Relaxed surfaces of OSe19Ra28In24 (Cm)

Miller indices refer to the conventional cell with roughly a = 9.8 Å, b = 9.8 Å, c = 55.5 Å, beta = 89.9°. A slab's termination, or an adsorbate's site, needn't be the most stable one. Unless it was free, the lattice is the bulk crystal's, which may come from another functional.

A (001) slab (24 In, 1 O, 28 Ra and 19 Se atoms), relaxed in r2SCAN+rVV10 with the first 56 atoms held:
72
Lattice="6.9152 0 0 0.0125 6.9152 0 0 0 67.1351" pbc="T T F"
Ra 0.006 0.006 14.74
Se 3.463 0.006 14.735
Se 0.012 3.463 14.735
Ra 3.469 3.463 14.736
Se 0.005 0.005 18.121
Ra 3.463 0.005 18.126
Ra 0.011 3.463 18.126
Se 3.469 3.462 18.11
Ra 0.004 0.004 21.519
Se 3.462 0.004 21.506
Se 0.01 3.462 21.506
Ra 3.468 3.462 21.501
Se 0.004 0.004 24.916
Ra 3.461 0.004 24.895
Ra 0.01 3.461 24.895
Se 3.467 3.461 24.872
Ra 3.467 3.46 28.245
Ra 0.004 0.004 28.323
Se 3.462 0.003 28.279
Se 0.009 3.462 28.279
Se 3.465 3.459 31.588
Ra 3.46 0.001 31.661
Ra 0.008 3.46 31.661
Se 0.005 0.005 31.773
Ra 3.46 3.454 34.911
Se 6.918 3.467 35.035
Se 3.48 6.912 35.035
Ra 6.912 6.9 35.312
O 0.474 0.473 38.221
Se 3.417 3.411 38.187
Ra 6.887 2.975 38.298
Ra 2.988 6.881 38.298
Ra 6.849 6.836 41.047
Ra 3.416 3.41 41.439
In 6.865 3.384 42.265
In 3.396 6.859 42.265
In 5.158 1.631 44.084
In 1.66 1.657 44.087
In 1.64 5.155 44.084
In 5.187 5.178 44.08
In 3.437 3.431 45.685
In 6.895 6.882 45.766
Ra 6.873 3.409 47.144
Ra 3.422 6.867 47.144
In 3.376 3.37 48.565
In 6.837 6.825 48.619
In 1.674 1.671 50.228
In 5.234 1.788 50.232
In 5.122 5.113 50.232
In 1.797 5.23 50.232
In 3.532 0.076 51.87
In 0.082 3.532 51.87
Ra 0.033 0.033 53.311
Ra 3.497 3.49 53.32
In 3.47 0.013 54.738
In 0.019 3.47 54.738
Ra 0.006 0.006 8.019
Se 3.469 0.011 8
Se 0.017 3.469 8
Ra 3.47 3.464 8.017
Se 0.008 0.008 11.334
Ra 3.464 0.006 11.341
Ra 0.013 3.464 11.341
Se 3.471 3.465 11.331
In 1.783 1.779 56.381
In 5.213 1.751 56.378
In 1.76 5.21 56.378
In 5.248 5.239 56.38
In 0.055 0.055 58.211
In 3.519 3.513 58.209
Ra 3.506 0.048 59.206
Ra 0.055 3.506 59.206
